Relaxed structures: R-3 NaBiO3(0001) on P-3m1 MgO2H2(0001)

1 cell of NaBiO3(0001) on 3 of MgO2H2(0001), with [11-20] along [1-100]; the film is strained by −3.1% and −3.1% in the plane and +2.4% along its normal. The learned potential PET-MAD placed the film on the substrate, for up to three pairs of terminations. DFT then relaxed up to 6 Å on each side of the interface, with the rest of the substrate held and the rest of the film rigid, and the same atoms of each slab alone.

The interface (8 Bi, 24 H, 12 Mg, 8 Na and 48 O atoms), relaxed in r2SCAN+rVV10:
100
Lattice="0 5.4035 0 -4.6796 -2.7018 0 0 0 51.84" pbc="T T F"
H -4.668 0.891 6.513
H -1.549 0.891 6.513
H -3.109 3.593 6.513
O -4.675 0.896 7.468
O -1.555 0.896 7.468
O -3.115 3.598 7.468
Mg -3.115 -0.004 8.492
Mg -4.675 2.698 8.492
Mg -1.555 2.698 8.492
O -4.673 -0.906 9.538
O -3.113 1.796 9.538
O -1.553 4.498 9.538
H -4.678 -0.904 10.497
H -3.118 1.798 10.497
H -1.558 4.5 10.497
H -3.12 -1.801 11.118
H -1.56 0.901 11.118
H 0 3.602 11.118
O -3.12 -1.801 12.083
O -1.56 0.901 12.083
O 0 3.602 12.083
Mg -3.12 0 13.12
Mg 0 0 13.12
Mg -1.56 2.702 13.12
O -1.56 -0.901 14.158
O -3.12 1.801 14.158
O 0 1.801 14.158
H -1.56 -0.901 15.123
H -3.12 1.801 15.123
H 0 1.801 15.123
H -3.12 -1.801 15.691
H -1.56 0.901 15.691
H 0 3.602 15.691
O -3.12 -1.801 16.656
O -1.56 0.901 16.656
O 0 3.602 16.656
Mg -3.12 0 17.694
Mg 0 0 17.694
Mg -1.56 2.702 17.694
O -1.56 -0.901 18.732
O -3.12 1.801 18.732
O 0 1.801 18.732
H -1.557 -0.895 19.693
H -3.121 1.813 19.693
H 0 1.786 19.693
H -3.112 -1.797 20.277
H -1.569 0.901 20.284
H -4.677 0.888 20.352
O -1.559 0.897 21.245
O -3.118 3.599 21.238
O -4.678 0.896 21.313
Mg -4.679 -2.686 22.298
Mg -3.101 -0.013 22.301
Mg -1.575 2.688 22.301
O -4.672 -0.905 23.364
O -3.122 1.804 23.364
O -1.561 4.495 23.365
H -4.638 -1.314 24.243
H -1.93 -0.735 24.244
H -2.787 2.038 24.243
Na -4.677 0.896 24.941
O -4.631 -2.475 25.974
O -2.939 -0.159 25.974
O -1.78 2.621 25.974
Bi -1.557 0.896 27.094
Bi -3.117 3.598 27.282
O -1.706 -0.757 28.398
O -0.05 1.594 28.398
O -2.913 1.853 28.398
Na -4.676 0.896 29.513
Na -1.556 0.896 30.266
O -3.334 -0.019 31.368
O -4.553 2.515 31.369
O -1.458 2.895 31.368
Bi -3.115 3.598 32.388
Bi -4.675 0.896 32.76
O -4.457 -0.891 33.779
O -3.235 1.979 33.778
O -1.653 4.303 33.779
Na -1.554 0.897 34.875
Na -3.116 3.598 35.607
O -0.215 -0.019 36.704
O -3.018 0.193 36.704
O -1.434 2.515 36.705
Bi -4.675 0.896 37.724
Bi -1.555 0.896 38.095
O -3.213 1.601 39.114
O -0.115 1.979 39.113
O -1.337 4.513 39.114
Na -3.114 3.599 40.211
Na -4.678 0.895 40.954
O -4.62 -2.502 42.067
O -2.966 -0.155 42.067
O -1.761 2.643 42.067
Bi -1.555 0.896 43.189
Bi -3.116 3.599 43.37
O -1.725 -0.759 44.485
O -0.039 1.578 44.484
O -2.905 1.869 44.485
Na -4.677 0.897 45.363

The strained slab of R-3 NaBiO3(0001) alone (8 Bi, 8 Na and 24 O atoms), relaxed in r2SCAN+rVV10:
40
Lattice="0 5.4035 0 -4.6796 -2.7018 0 0 0 33.6" pbc="T T F"
Na -4.666 0.894 6.686
O -4.625 -2.486 7.542
O -2.934 -0.154 7.543
O -1.76 2.62 7.543
Bi -1.547 0.894 8.658
Bi -3.107 3.595 8.836
O -1.697 -0.762 9.957
O -0.038 1.591 9.957
O -2.905 1.852 9.957
Na -4.667 0.894 11.078
Na -1.548 0.892 11.828
O -3.326 -0.024 12.925
O -4.545 2.51 12.926
O -1.45 2.89 12.925
Bi -3.107 3.593 13.945
Bi -4.667 0.892 14.317
O -4.449 -0.895 15.336
O -3.227 1.974 15.335
O -1.645 4.299 15.336
Na -1.546 0.892 16.432
Na -3.108 3.593 17.164
O -0.206 -0.024 18.261
O -3.01 0.188 18.261
O -1.425 2.51 18.262
Bi -4.667 0.892 19.281
Bi -1.547 0.892 19.652
O -3.204 1.597 20.671
O -0.107 1.974 20.67
O -1.329 4.508 20.671
Na -3.106 3.594 21.768
Na -4.67 0.891 22.511
O -4.612 -2.507 23.624
O -2.958 -0.16 23.624
O -1.753 2.638 23.624
Bi -1.547 0.892 24.746
Bi -3.108 3.594 24.927
O -1.717 -0.763 26.042
O -0.031 1.573 26.041
O -2.897 1.864 26.042
Na -4.669 0.892 26.92
